Relaxed structures: amorphous SiO2/HfO2 with an oxide layer of 75% Sr and 25% P

Each slab has the added oxide between SiO2 below and HfO2 above. Learned potentials melted, quenched and relaxed it. DFT then relaxed only its middle, for up to 12 steps.

A slab (Hf24O107P2Si24Sr6), relaxed in r2SCAN:
163
Lattice="10.5 0 0 0 10.5 0 0 0 30" pbc="T T F"
O 0.076 7.246 5.428
O 2.615 6.814 5.604
O 3.907 4.44 6.009
O 7.717 6.801 5.957
O 5.443 2.107 6.095
O 6.523 4.466 6.146
O 1.752 9.341 6.07
O 5.176 6.732 6.246
Si 1.427 7.761 6.18
O 3.986 0.092 6.254
Si 3.738 6.014 6.437
Si 9.23 7.217 6.357
O 6.92 10.473 6.44
O 9.103 8.836 6.543
Si 5.208 3.607 6.572
Si 6.545 5.991 6.713
Si 5.449 0.635 6.774
Si 2.524 10.424 7.002
O 1.488 1.186 7.228
Si 8.323 10.082 7.211
O 9.348 0.839 7.413
O 10.342 3.313 7.442
O 9.539 5.99 7.401
O 1.266 7.563 7.796
Si 0.108 1.765 7.922
O 3.376 6.123 8.022
O 5.057 3.62 8.188
Si 10.142 4.735 8.222
O 5.37 0.556 8.394
O 6.45 5.825 8.364
O 2.964 9.984 8.521
O 7.96 9.428 8.637
O 1.083 5.178 8.833
Si 2.001 6.512 8.793
O 9 4.326 9.267
Si 5.653 4.68 9.251
Si 4.172 0.146 9.399
O 0.504 1.943 9.515
O 3.846 1.45 10.238
O 2.053 7.216 10.197
O 2.582 3.739 10.3
O 6.664 3.994 10.26
O 4.575 5.221 10.338
Si 8.529 9.219 10.304
O 4.383 9.438 10.444
O 10.103 8.508 10.479
Si 1.278 2.841 10.64
Si 8.202 4.035 10.619
O 8.87 0.131 11.067
O 0.285 3.978 11.177
Si 0.967 7.891 11.188
O 7.382 8.455 11.187
O 8.298 2.576 11.27
Si 3.592 4.443 11.383
O 8.665 5.215 11.645
Si 3.455 1.664 11.799
O 1.835 1.85 11.808
Si 3.777 9.285 11.937
O 2.14 8.768 12.043
Si 10.207 5.155 12.097
O 0.436 6.609 12.101
Si 8.642 1.308 12.162
O 4.226 3.052 12.196
O 3.781 0.296 12.612
O 3.152 5.345 12.594
Si 6.551 7.979 12.617
O 4.905 8.383 12.631
O 9.957 1.908 13.015
O 6.655 6.463 12.997
O 7.575 0.851 13.284
O 10.331 4.461 13.566
O 7.182 8.889 13.825
Sr 5.325 4.861 14.039
P 9.857 3.046 14.106
Sr 2.064 6.98 14.229
O 10.011 7.947 14.51
Si 7.614 10.256 14.523
O 8.441 3.183 14.565
O 9.248 10.286 14.979
O 0.378 2.71 15.191
O 4.206 6.63 15.18
P 10.271 9.118 15.41
O 1.202 9.603 15.381
O 0.859 5.843 15.818
O 6.857 0.2 15.874
Sr 8.733 6.325 16.048
Sr 8.7 1.927 16.713
Hf 0.972 4.18 16.681
O 6.333 5.111 16.651
O 6.897 8 16.674
Hf 5.222 6.881 16.757
O 9.855 8.788 16.887
O 9.443 4.235 17.036
O 2.898 3.908 17.16
Sr 2.839 10.168 17.187
O 4.553 8.597 17.619
Hf 6.404 9.626 17.782
O 4.924 0.545 18.362
O 0.471 2.812 18.374
O 8.256 0.129 18.481
O 1 0.396 18.455
O 4.634 5.912 18.51
O 8.151 5.822 18.601
Hf 6.382 4.663 18.652
O 1.002 5.29 18.652
Hf 10.219 9.473 18.817
O 7.742 3.034 18.895
Hf 3.181 4.479 19.005
Hf 9.607 4.199 19.082
O 1.502 8.314 19.051
O 4.963 3.359 19.257
O 6.66 8.432 19.484
Hf 1.023 1.687 20.029
O 9.652 7.999 20.026
Hf 8.166 1.423 20.135
Hf 4.46 1.515 20.053
O 2.687 2.836 20.079
Hf 0.919 6.736 20.085
Sr 4.195 7.992 20.063
Hf 7.882 7.033 20.173
O 9.873 0.225 20.543
O 9.745 2.748 20.514
O 6.465 5.568 20.547
O 2.726 5.858 20.547
O 2.869 0.327 20.569
O 6.314 0.744 20.633
O 9.755 5.569 20.636
O 1.06 6.847 22.236
O 4.543 6.847 22.238
O 8.053 6.841 22.234
O 1.056 1.6 22.256
O 4.547 1.599 22.255
O 8.053 1.595 22.253
O 1.055 4.317 22.448
O 4.555 4.318 22.448
O 8.054 4.313 22.439
O 1.057 9.571 22.438
O 4.553 9.572 22.438
O 8.055 9.568 22.432
Hf 2.805 0.191 22.736
Hf 6.305 0.185 22.731
Hf 9.806 0.185 22.731
Hf 2.804 5.435 22.727
Hf 6.305 5.429 22.722
Hf 9.805 5.428 22.722
Hf 1.054 2.848 23.843
Hf 4.554 2.848 23.842
Hf 8.055 2.846 23.839
Hf 1.056 8.095 23.823
Hf 4.553 8.096 23.824
Hf 8.055 8.094 23.818
O 6.305 1.55 24.208
O 9.804 1.548 24.211
O 2.804 1.552 24.218
O 2.803 6.802 24.202
O 6.303 6.801 24.189
O 9.806 6.798 24.19
O 6.307 9.241 24.25
O 9.803 9.238 24.248
O 2.804 3.997 24.261
O 6.308 3.994 24.261
O 9.801 3.993 24.26
O 2.805 9.245 24.255

A slab (Hf24O107P2Si24Sr6), relaxed in r2SCAN:
163
Lattice="10.5 0 0 0 10.5 0 0 0 30" pbc="T T F"
O 3.287 2.171 5.533
O 3.533 9.895 5.477
O 1.272 0.677 5.566
O 3.229 7.18 5.827
O 9.991 2.781 5.92
O 2.45 4.68 6.044
Si 2.821 0.724 6.08
O 5.011 3.895 6.221
O 9.232 0.253 6.269
Si 0.002 1.269 6.327
O 7.404 2.807 6.377
Si 3.462 3.5 6.44
Si 3.416 8.642 6.508
Si 2.376 6.126 6.738
Si 8.826 3.444 6.848
O 8.62 5.064 6.947
O 0.836 6.633 6.9
Si 6.089 3.212 7.224
O 1.993 8.897 7.304
O 4.726 8.61 7.441
O 7.237 9.408 7.395
O 6.768 6.92 7.641
Si 8.752 9.887 7.569
O 3.221 0.674 7.687
O 9.786 8.64 7.741
Si 0.744 7.982 7.831
O 0.48 1.343 7.887
O 5.498 1.942 8.047
O 3.233 3.182 8.039
Si 7.53 5.58 8.063
Si 6.188 8.374 8.059
O 6.457 4.384 8.276
O 3.021 6.167 8.253
O 9.069 2.975 8.39
Si 3.953 1.817 8.588
O 8.807 0.345 8.888
Si 9.789 1.639 8.947
O 1.147 7.572 9.371
O 8.2 5.874 9.523
Si 2.493 6.697 9.722
O 6.134 8.583 9.661
O 3.773 1.444 10.11
O 3.688 7.627 10.321
O 10.298 1.953 10.43
O 5.938 6.271 10.847
Si 5.238 7.747 10.785
O 2.152 5.599 10.857
Si 7.489 5.776 10.99
O 7.538 4.278 11.526
O 7.935 1.683 11.645
Si 4.031 2.101 11.57
O 5.55 2.583 11.595
O 3.055 3.352 11.743
Si 9.566 1.557 11.836
O 8.26 6.812 12.012
Sr 7.651 9.531 11.959
O 9.83 0.022 12.117
O 5.444 8.554 12.125
Si 6.992 2.925 12.249
Si 2.566 4.821 12.234
O 3.693 0.942 12.629
O 0.282 7.33 12.781
O 9.984 2.585 12.993
Sr 1.152 9.477 13.05
O 3.604 5.491 13.231
Si 9.43 6.67 13.213
O 1.345 4.396 13.264
O 9.407 5.114 13.671
O 7.012 2.932 13.812
Si 10.419 3.877 13.835
Sr 4.512 7.549 14.069
Si 3.381 0.733 14.255
O 3.302 9.625 14.422
O 8.777 7.466 14.508
O 7.883 9.781 14.5
O 1.925 1.316 14.612
O 4.454 1.557 15.132
Sr 3.038 3.601 15.067
P 8.826 8.84 15.261
O 10.278 9.303 15.287
Sr 6.784 1.319 15.408
O 0.115 3.461 15.41
O 6.37 6.971 15.455
O 3.215 7.518 16.178
Sr 1.961 9.524 16.491
O 4.844 5.393 16.607
P 6.288 6.102 16.64
O 8.296 8.602 16.697
O 7.322 5 16.855
O 2.35 5.088 17.048
Si 3.474 6.259 17.038
O 8.55 1.55 17.073
Hf 10.295 2.409 17.063
O 1.047 0.945 17.572
O 6.291 6.868 18.027
O 6.466 10.224 18.487
O 9.22 3.444 18.597
O 3.57 10.363 18.615
O 1.165 3.177 18.667
O 3.592 6.48 18.672
Hf 7.727 8.527 18.662
O 3.743 3.09 18.765
O 6.634 3.078 18.787
O 8.835 6.672 18.813
Hf 7.704 4.868 18.923
O 9.018 10.127 18.873
Hf 7.668 1.3 18.985
Hf 2.458 1.449 19.023
Hf 2.483 4.703 19.074
O 0.789 8.38 19.82
O 6.212 8.329 20.11
Hf 4.94 10.1 20.088
O 0.889 5.149 20.211
O 6.147 5.089 20.201
Hf 5.164 3.11 20.252
Hf 10.292 3.215 20.297
Hf 4.916 6.806 20.251
Hf 10.165 6.804 20.297
Hf 10.327 10.036 20.321
O 0.936 1.268 20.367
O 6.138 1.298 20.448
O 8.902 1.59 20.65
O 3.658 1.437 20.737
O 8.891 4.828 20.728
O 3.668 4.877 20.729
O 3.763 8.428 20.756
O 8.88 8.433 20.766
O 4.822 3.175 22.364
O 10.075 3.17 22.38
O 4.823 6.677 22.36
O 10.075 6.672 22.381
O 4.822 10.178 22.364
O 10.073 10.168 22.378
O 2.297 3.175 22.562
O 7.549 3.178 22.569
O 2.294 6.675 22.558
O 7.551 6.68 22.569
O 2.295 10.172 22.559
O 7.547 10.181 22.57
Hf 3.414 1.425 22.845
Hf 3.413 4.927 22.845
Hf 3.413 8.425 22.843
Hf 8.665 1.428 22.865
Hf 8.666 4.928 22.865
Hf 8.665 8.431 22.863
Hf 6.075 6.68 23.949
Hf 0.834 3.172 23.959
Hf 6.075 3.179 23.952
Hf 0.833 6.673 23.959
Hf 0.832 10.171 23.958
Hf 6.074 10.18 23.952
O 4.784 1.431 24.32
O 10.042 1.422 24.333
O 4.782 4.932 24.319
O 10.038 4.92 24.338
O 4.782 8.429 24.317
O 10.038 8.428 24.337
O 1.984 1.421 24.377
O 7.225 1.431 24.387
O 1.98 4.926 24.377
O 7.222 4.93 24.382
O 1.982 8.42 24.377
O 7.222 8.431 24.383

A slab (Hf24O107P2Si24Sr6), relaxed in r2SCAN:
163
Lattice="10.5 0 0 0 10.5 0 0 0 29" pbc="T T F"
O 6.418 1.572 5.131
O 4.098 6.416 5.132
O 6.151 4.342 5.157
O 1.29 6.825 5.176
O 8.534 3.008 5.304
O 9.166 7.465 5.276
O 7.341 9.453 5.437
O 0.769 2.7 5.702
Si 6.956 3.012 5.7
O 6.619 6.899 5.708
O 4.811 10.078 5.696
O 10.021 4.987 5.766
Si 5.498 5.743 5.764
Si 6.309 0.128 5.89
Si 10.364 6.546 5.906
Si 2.75 7.057 5.871
Si 7.791 7.989 5.991
Si 9.867 3.431 6.111
O 2.774 8.665 6.102
O 2.642 0.963 6.161
Si 3.431 10.082 6.524
Si 2.055 2.389 6.659
O 3.116 3.634 6.679
O 6.863 2.955 7.333
O 5.06 5.32 7.27
O 2.64 6.227 7.265
O 6.517 0.387 7.475
O 10.346 6.828 7.517
Si 3.524 4.917 7.623
O 8.091 8.083 7.598
O 9.66 3.035 7.686
O 3.594 10.123 8.131
O 1.585 2.335 8.217
O 10.201 0.348 8.252
Si 6.589 1.735 8.36
Si 9.029 7.041 8.437
Si 10.492 1.971 8.595
O 8.13 5.674 8.611
O 5.088 2.025 8.938
O 3.559 4.372 9.162
Si 10.38 9.65 9.381
O 7.741 1.618 9.477
O 9.596 8.187 9.52
O 1.453 9.327 9.457
Si 3.025 9.646 9.554
O 3.793 8.229 9.75
Si 4.697 3.35 9.776
O 6.019 6.741 9.845
O 6.092 4.156 9.86
Si 7.035 5.46 9.874
O 10.111 2.215 10.136
O 3.329 0.21 10.743
Si 4.918 7.587 10.653
O 9.913 10.393 10.747
Si 8.7 1.115 10.759
O 4.039 2.778 11.141
O 10.379 5.627 11.084
O 7.596 10.361 11.198
O 7.721 5.394 11.335
O 5.66 8.679 11.562
Sr 1.241 3.666 11.674
O 4.216 6.604 11.793
Si 3.908 1.274 11.858
O 1.857 7.6 11.862
O 8.562 1.948 12.149
Si 9.199 5.503 12.13
Si 6.431 9.985 12.213
O 5.36 0.736 12.368
Sr 10.196 8.59 12.429
P 2.842 6.804 12.634
O 2.496 5.349 13.017
O 2.933 1.582 13.069
O 9.594 4.17 13.062
O 8.873 6.751 13.123
Si 9.335 2.57 13.441
O 0.329 1.903 13.545
Sr 6.344 6.964 13.476
O 6.899 9.476 13.662
O 3.217 7.496 13.954
O 8.51 2.377 14.78
Hf 1.882 1.484 14.882
O 7.285 5.215 14.903
O 4.753 5.512 14.929
O 10.402 9.035 14.853
Sr 6.667 0.929 15.141
O 2.55 10.103 15.065
O 1.968 3.509 15.247
Hf 2.705 5.309 15.237
O 1.067 6.409 15.287
Si 5.975 4.617 15.542
O 5.494 3.048 15.596
Hf 1.876 8.334 15.558
Sr 9.202 6.608 15.658
O 0.528 1.015 16.337
Hf 9.795 9.945 16.523
O 3.244 7.287 16.575
Sr 9.933 3.098 16.742
O 8.244 8.595 16.956
O 8.394 0.94 17.085
O 3.021 1.738 17.076
O 5.885 4.905 17.213
O 0.628 8.581 17.24
O 5.35 0.681 17.271
O 3.362 4.721 17.255
O 8.695 5.001 17.447
Hf 4.605 2.872 17.483
Hf 4.708 6.599 17.757
O 5.265 8.672 17.788
P 5.162 10.105 18.338
O 6.385 2.803 18.568
O 1.087 3.127 18.696
Hf 7.44 4.67 18.773
Hf 7.669 8.327 18.84
Hf 7.805 1.339 18.916
Hf 2.126 1.398 18.852
O 1.269 6.447 18.914
O 6.583 6.613 18.869
Hf 2.22 4.768 18.979
Hf 0.615 8.26 19.226
O 1.201 10.213 19.152
O 3.92 10.371 19.198
O 6.427 10.17 19.25
O 8.807 3.031 19.364
O 3.673 3.052 19.355
O 3.834 6.296 19.404
O 9.26 7.187 19.351
O 8.992 10.002 19.372
O 2.487 1.362 21.022
O 7.737 1.362 21.025
O 2.487 4.864 21.022
O 7.737 4.863 21.024
O 2.488 8.362 21.022
O 7.737 8.361 21.024
O 5.016 1.361 21.22
O 10.264 1.359 21.224
O 5.016 4.861 21.219
O 10.265 4.859 21.223
O 5.015 8.362 21.218
O 10.265 8.36 21.221
Hf 3.904 3.112 21.505
Hf 9.153 3.109 21.51
Hf 3.903 6.611 21.504
Hf 9.153 6.609 21.509
Hf 3.904 10.113 21.506
Hf 9.154 10.107 21.509
Hf 1.24 1.359 22.609
Hf 6.489 1.36 22.61
Hf 1.241 4.858 22.609
Hf 6.49 4.86 22.61
Hf 1.242 8.358 22.608
Hf 6.489 8.361 22.608
O 0.095 3.109 23.037
O 2.536 3.111 22.977
O 5.345 3.112 23.033
O 7.785 3.112 22.983
O 0.097 6.609 23.034
O 2.537 6.612 22.98
O 5.345 6.612 23.031
O 7.786 6.611 22.984
O 0.095 10.108 23.035
O 2.537 10.111 22.979
O 5.344 10.112 23.031
O 7.786 10.11 22.982

A slab (Hf24O107P2Si24Sr6), relaxed in r2SCAN:
163
Lattice="10.5 0 0 0 10.5 0 0 0 29" pbc="T T F"
O 2.559 4.74 5.042
O 5.259 4.156 5.112
O 4.433 6.752 5.056
O 10.474 4.151 5.379
Si 4.066 5.213 5.49
O 2.59 8.597 5.489
O 5.955 1.586 5.597
O 5.133 9.379 5.552
O 7.864 3.404 5.79
O 10.284 9.016 5.767
Si 4.122 8.143 5.895
Si 6.244 3.152 5.976
Si 1.242 4.993 5.994
O 0.971 6.608 6.025
O 7.634 10.082 6.053
Si 6.064 0.06 6.21
Si 1.165 8.214 6.196
Si 9.262 3.897 6.454
Si 8.955 9.348 6.692
O 3.843 5.244 7.089
O 9.126 5.378 7.096
O 8.441 7.936 7.266
O 5.896 3.523 7.522
O 1.379 4.453 7.545
O 4.256 7.725 7.493
O 5.434 0.229 7.71
O 9.848 2.943 7.668
O 1.408 8.662 7.729
O 6.817 6.023 7.87
Si 8.358 6.497 7.946
O 9.446 10.3 7.906
Si 3.867 6.323 8.283
Si 0.545 3.571 8.643
Si 6.134 4.733 8.583
O 2.37 6.564 8.859
Si 4.953 0.641 9.221
O 1.622 2.52 9.235
Si 1.557 7.962 9.206
O 4.878 5.569 9.317
O 3.34 0.477 9.402
Si 9.925 9.817 9.398
O 8.841 6.428 9.487
O 10.488 8.3 9.582
O 0.668 0.231 9.806
O 5.228 2.154 9.81
O 6.921 4.156 9.86
O 10.342 4.33 9.852
Si 1.968 1.148 10.022
O 5.974 10.205 10.095
O 8.641 9.905 10.383
Si 9.793 5.66 10.606
O 2.353 8.285 10.604
Si 6.382 2.86 10.738
O 7.603 1.773 10.77
Si 7.321 0.167 10.883
O 0.702 6.331 11.165
O 2.06 1.359 11.608
Si 2.107 7.104 11.755
O 8.867 5.412 11.873
Sr 6.48 5.944 11.916
O 6.041 3.422 12.19
O 3.225 6.076 12.191
O 7.008 10.48 12.446
O 1.44 7.823 13.074
O 4.423 9.649 13.08
Si 1.91 1.294 13.214
O 6.732 8.01 13.206
Si 5.95 9.463 13.301
O 0.441 2.019 13.614
Sr 0.033 5.75 13.65
O 3.127 1.978 13.937
Sr 7.488 2.192 13.891
O 9.751 8.999 13.943
O 1.669 10.303 13.86
Si 0.833 8.935 14.083
Sr 3.643 4.347 14.301
O 9.349 3.589 14.677
O 1.29 4.039 14.823
O 6.407 9.943 14.802
P 0.229 2.962 14.877
O 8.84 6.591 14.915
Hf 7.976 8.445 14.909
O 6.515 4.33 15.343
Sr 3.945 0.094 15.379
O 2.729 6.339 15.395
O 1.227 8.376 15.617
O 0.295 2.134 16.159
O 7.296 1.715 16.346
Hf 7.824 5.681 16.329
O 6.849 7.331 16.338
P 2.39 7.479 16.295
O 8.578 9.731 16.286
O 4.261 2.36 16.546
O 3.534 8.41 16.648
Hf 6.015 3.229 16.951
Si 7.82 0.37 17.112
O 1.696 6.984 17.626
O 9.21 6.087 17.802
O 4.587 4.55 17.952
O 7.138 4.596 18.039
O 6.54 10.26 17.958
O 9.089 0.887 18.087
O 2.196 1.07 18.111
Hf 0.334 2.19 18.224
Sr 5.442 7.736 18.316
O 1.794 3.739 18.445
Hf 3.527 2.686 18.467
Hf 10.38 7.506 18.575
O 5.615 2.346 18.856
O 9.745 3.561 18.921
O 8.765 8.548 19.111
O 0.724 9.207 19.361
O 4.161 9.513 19.354
Hf 5.629 0.484 19.643
Hf 8.625 4.945 19.681
Hf 2.379 5.292 19.722
Hf 2.369 10.312 19.684
Hf 5.688 4.595 19.83
Hf 9.262 10.296 19.794
O 0.387 1.174 20.099
O 0.377 6.292 20.072
O 7.036 6.314 20.074
O 3.861 6.513 20.073
O 3.733 1.339 20.192
O 3.723 3.895 20.215
O 7.481 0.766 20.267
O 7.33 3.704 20.446
O 2.092 0.01 21.819
O 5.59 0.011 21.818
O 9.093 0.011 21.819
O 2.09 5.262 21.817
O 5.592 5.262 21.817
O 9.093 5.261 21.816
O 2.092 2.536 22.011
O 5.592 2.537 22.013
O 9.089 2.537 22.01
O 2.091 7.788 22.009
O 5.591 7.788 22.012
O 9.091 7.787 22.01
Hf 0.34 1.422 22.3
Hf 3.841 1.421 22.301
Hf 7.34 1.422 22.302
Hf 0.34 6.672 22.299
Hf 3.84 6.673 22.299
Hf 7.34 6.673 22.3
Hf 2.092 4.008 23.4
Hf 5.592 4.008 23.4
Hf 9.091 4.009 23.4
Hf 2.091 9.258 23.401
Hf 5.592 9.258 23.402
Hf 9.092 9.258 23.402
O 0.342 0.052 23.776
O 3.841 0.052 23.777
O 7.341 0.051 23.776
O 0.34 2.861 23.823
O 3.841 2.861 23.826
O 7.34 2.86 23.829
O 0.34 5.302 23.773
O 3.84 5.302 23.773
O 7.343 5.301 23.773
O 0.342 8.11 23.825
O 3.84 8.11 23.825
O 7.342 8.11 23.827

A slab (Hf24O107P2Si24Sr6), relaxed in r2SCAN:
163
Lattice="10.5 0 0 0 10.5 0 0 0 29" pbc="T T F"
O 8.712 0.802 5.11
O 0.924 1.578 5.225
O 3.571 0.845 5.277
O 3.072 6.178 5.266
O 9.361 3.34 5.352
O 2.744 3.464 5.366
O 6.132 10.405 5.508
O 8.337 8.736 5.551
Si 9.87 1.815 5.69
O 0.664 5.128 5.673
O 4.128 8.732 5.736
Si 2.43 1.911 5.794
O 8.807 6.131 5.761
Si 2.249 4.91 5.914
Si 7.721 10.218 5.853
Si 4.583 10.281 6.035
Si 9.651 4.77 6.096
Si 3.612 7.319 6.322
Si 8.448 7.494 6.592
O 4.711 6.505 7.2
O 9.931 1.533 7.293
O 7.008 7.413 7.286
O 2.352 7.602 7.332
O 2.51 1.845 7.421
O 2.392 4.998 7.539
O 7.852 10.403 7.466
O 4.439 0.126 7.638
O 9.295 4.494 7.668
O 9.434 7.773 7.87
O 7.606 2.42 7.962
Si 8.604 1.15 8.147
O 6.715 4.896 8.05
Si 6.062 6.389 8.061
Si 3.667 1.329 8.44
Si 7.96 3.932 8.421
Si 2.115 6.365 8.371
O 4.771 2.489 8.816
O 0.727 6.607 9.132
Si 10.35 7.978 9.182
O 0.798 9.319 9.281
O 3.228 6.371 9.533
O 2.931 0.479 9.627
O 9.073 0.803 9.645
O 5.936 6.856 9.596
O 8.296 3.997 10.017
Si 4.37 3.244 10.26
Si 1.951 9.882 10.332
O 2.828 3.652 10.487
O 5.32 4.492 10.561
O 9.514 7.944 10.573
O 6.832 0.927 10.809
Si 5.596 6.04 10.942
O 2.587 8.487 10.925
O 0.273 3.964 10.968
Si 2.917 6.915 11.027
Si 8.451 0.862 11.132
Si 9.227 3.764 11.335
O 4.652 2.07 11.367
O 1.427 0.162 11.649
Si 1.747 4.22 11.637
O 1.91 5.873 11.726
O 4.378 6.772 11.75
P 5.734 1.036 11.924
O 8.935 2.228 11.853
O 6.782 6.128 11.968
O 8.711 10.018 11.992
Si 9.421 8.531 12.081
O 4.999 10.262 12.148
O 8.833 4.744 12.586
O 0.276 8.739 12.927
O 1.933 3.512 13.032
O 8.595 7.501 13.001
O 6.296 1.711 13.124
Si 7.915 6.025 13.11
Si 1.204 10.084 13.217
Sr 3.308 1.607 13.605
Sr 4.901 8.402 13.858
O 2.624 9.723 13.893
O 0.457 0.698 14.065
O 7.274 5.721 14.523
Sr 7.181 3.183 14.753
O 3.399 7.096 15.223
O 6.413 9.692 15.176
Sr 0.676 3.311 15.328
Sr 9.059 9.937 15.261
O 4.484 4.116 15.358
O 5.358 1.922 15.867
O 2.917 2.191 15.925
O 7.998 1.543 16.219
O 8.964 4.172 16.179
O 9.01 7.315 16.191
P 4.227 2.876 16.264
Hf 3.801 5.796 16.527
Sr 2.422 8.983 16.461
Hf 6.395 0.289 16.733
Hf 7.792 5.816 16.688
O 2.111 4.647 16.953
O 5.787 6.347 16.983
O 0.106 9.601 17.057
O 0.124 1.924 17.221
O 7.941 9.741 17.628
O 4.545 10.345 17.575
O 4.379 3.37 17.726
Hf 8.83 2.774 17.859
O 7.189 4.118 18.003
Hf 9.494 8.057 18.013
O 3.637 7.119 18.052
O 0.675 7.194 18.446
O 7.827 6.827 18.488
Hf 0.461 0.44 18.599
Hf 1.547 3.79 18.707
O 7.033 1.669 18.762
O 10.151 4.076 18.788
O 1.978 9.513 18.946
Hf 5.798 7.204 19.002
O 2.069 1.657 19.056
Hf 3.614 0.143 19.326
Hf 5.803 3.418 19.259
Hf 2.326 7.296 19.53
O 9.508 1.475 19.58
Hf 7.821 10.399 19.565
O 2.181 5.323 19.709
O 9.666 9.311 19.678
O 5.285 5.358 19.78
O 6.684 8.85 19.773
O 4.705 1.81 19.898
O 4.228 8.671 19.894
O 3.216 0.085 21.48
O 8.469 0.079 21.478
O 3.217 3.572 21.471
O 8.471 3.591 21.47
O 3.222 7.062 21.477
O 8.474 7.09 21.469
O 0.495 0.081 21.685
O 5.741 0.082 21.674
O 0.494 3.584 21.672
O 5.746 3.581 21.658
O 0.501 7.084 21.669
O 5.747 7.078 21.66
Hf 4.625 1.833 21.96
Hf 9.882 1.834 21.963
Hf 4.626 5.328 21.955
Hf 9.882 5.336 21.956
Hf 4.633 8.827 21.958
Hf 9.882 8.831 21.968
Hf 1.966 0.079 23.068
Hf 7.213 0.083 23.059
Hf 1.966 3.58 23.059
Hf 7.21 3.586 23.051
Hf 1.965 7.075 23.061
Hf 7.215 7.081 23.051
O 3.256 1.833 23.437
O 8.502 1.84 23.425
O 3.255 5.319 23.431
O 8.502 5.34 23.422
O 3.257 8.823 23.425
O 8.505 8.832 23.434
O 0.815 1.834 23.493
O 6.063 1.839 23.484
O 0.812 5.334 23.489
O 6.061 5.332 23.48
O 0.817 8.826 23.498
O 6.066 8.829 23.482

A slab (Hf24O107P2Si24Sr6), relaxed in r2SCAN:
163
Lattice="10.5 0 0 0 10.5 0 0 0 29" pbc="T T F"
O 4.519 5.859 5.002
O 6.736 7.377 5.141
O 4.384 8.617 5.104
O 4.951 3.143 5.337
O 5.227 0.574 5.538
O 8.844 5.83 5.479
Si 5.155 7.275 5.525
O 8.979 3.137 5.678
O 2.621 10.382 5.791
O 0.638 4.596 5.936
Si 4.517 4.554 5.993
Si 4.161 9.939 6.01
Si 8.043 7.101 6.076
O 9.036 8.365 6.138
O 8.569 0.456 6.184
O 1.422 2.11 6.246
Si 9.541 4.578 6.195
Si 5.426 1.963 6.354
Si 8.461 1.982 6.7
O 3.075 4.313 6.686
Si 1.598 0.597 6.826
Si 1.624 3.633 6.8
O 6.899 2.22 6.919
Si 9.264 9.726 6.974
O 0.322 10.137 7.019
O 5.689 4.797 7.1
O 5.017 7.252 7.151
O 7.51 6.721 7.573
O 4.37 9.854 7.65
O 4.508 1.939 7.707
O 9.303 4.631 7.828
Si 6.006 6.187 7.872
O 9.339 2.092 8.081
O 2.257 0.732 8.305
O 1.1 3.578 8.353
O 8.564 9.489 8.442
Si 3.866 0.668 8.491
Si 10.008 3.449 8.713
O 5.689 6.111 9.476
Si 9.115 10.135 9.861
O 10.493 0.35 9.994
O 4.087 0.544 10.037
O 9.593 3.706 10.239
O 7.867 0.572 10.298
O 1.34 4.538 10.997
Si 6.205 6.107 10.993
O 10.015 6.328 10.953
Sr 2.023 0.43 11.07
O 5.948 2.097 11.094
O 3.998 4.017 11.054
O 7.514 6.988 11.116
O 9.192 8.933 11.051
Si 10.243 4.746 11.301
O 6.527 4.592 11.514
Si 8.994 7.422 11.518
Si 7.114 1.098 11.586
Si 5.377 3.443 11.703
Si 2.603 4.149 11.868
O 5.216 6.679 12.188
O 6.551 10.182 12.308
O 2.347 2.733 12.637
O 8.021 1.747 12.751
O 9.713 4.413 12.767
O 2.66 5.326 13.006
O 9.091 7.535 13.166
O 4.215 0.401 13.317
O 5.18 3.258 13.319
O 0.9 10.245 13.297
Sr 8.981 10.136 13.547
Si 5.581 10.114 13.601
Si 5.512 6.993 13.744
Sr 7.624 3.737 14.043
O 5.335 8.56 14.05
Hf 3.685 2.106 14.191
O 6.986 6.466 14.273
Sr 0.576 3.412 14.367
Si 3 5.437 14.574
Si 8.515 7.073 14.632
O 4.406 6.283 14.731
P 1.387 10.381 14.737
O 6.427 0.243 14.85
O 1.832 1.363 14.927
O 2.482 9.449 15.146
O 3.061 3.936 15.166
O 9.366 5.931 15.387
O 1.858 6.193 15.413
O 8.488 8.443 15.49
O 0.125 10.152 15.647
O 9.661 2.115 15.93
O 4.315 1.678 15.982
O 6.91 3.007 16.498
Hf 6.096 1.144 16.598
Sr 3.423 7.966 16.593
O 0.49 3.898 16.911
Hf 0.353 6.001 16.917
Hf 9.508 9.325 17.134
P 10.213 2.578 17.258
O 0.463 7.964 17.489
O 7.737 0.018 17.553
Sr 3.084 3.335 17.599
O 0.91 1.769 17.891
O 5.326 7.481 18.057
O 5.12 10.244 18.053
O 2.04 6.09 18.162
O 8.344 7.958 18.193
O 5.282 2.223 18.282
O 9.027 2.635 18.282
Hf 6.681 3.646 18.42
O 9.58 5.506 18.367
O 4.918 4.693 18.476
Hf 6.627 8.923 18.588
O 9.975 10.261 18.967
O 2.129 9.492 19.164
Hf 1.616 7.577 19.424
O 7.087 5.19 19.617
Hf 5.172 6.277 19.634
Hf 1.376 0.741 19.68
Hf 5.144 0.939 19.737
Hf 8.599 1.01 19.713
Hf 8.615 6.536 19.652
O 3.207 1.704 19.988
O 6.882 2.31 20.115
O 6.864 10.266 20.072
O 3.462 7.289 20.222
O 6.748 7.594 20.218
O 10.315 7.499 20.27
O 10.316 1.905 20.356
O 1.589 0.928 21.878
O 5.081 0.926 21.88
O 8.576 0.926 21.88
O 1.585 6.184 21.854
O 5.079 6.18 21.858
O 8.577 6.181 21.855
O 1.585 3.455 22.064
O 5.081 3.453 22.074
O 8.582 3.452 22.069
O 1.588 8.711 22.052
O 5.09 8.709 22.055
O 8.585 8.71 22.053
Hf 3.337 7.592 22.334
Hf 6.836 7.591 22.336
Hf 10.336 7.595 22.332
Hf 3.333 2.337 22.366
Hf 6.83 2.338 22.367
Hf 10.334 2.34 22.361
Hf 1.585 4.933 23.442
Hf 5.081 4.933 23.45
Hf 8.583 4.933 23.445
Hf 1.589 10.171 23.456
Hf 5.088 10.171 23.459
Hf 8.586 10.17 23.458
O 3.335 0.965 23.84
O 6.83 0.967 23.841
O 10.335 0.966 23.831
O 3.331 6.224 23.811
O 6.83 6.225 23.812
O 10.332 6.225 23.804
O 3.33 3.782 23.886
O 6.833 3.785 23.884
O 10.335 3.785 23.879
O 3.339 9.021 23.87
O 6.84 9.022 23.875
O 10.337 9.022 23.87
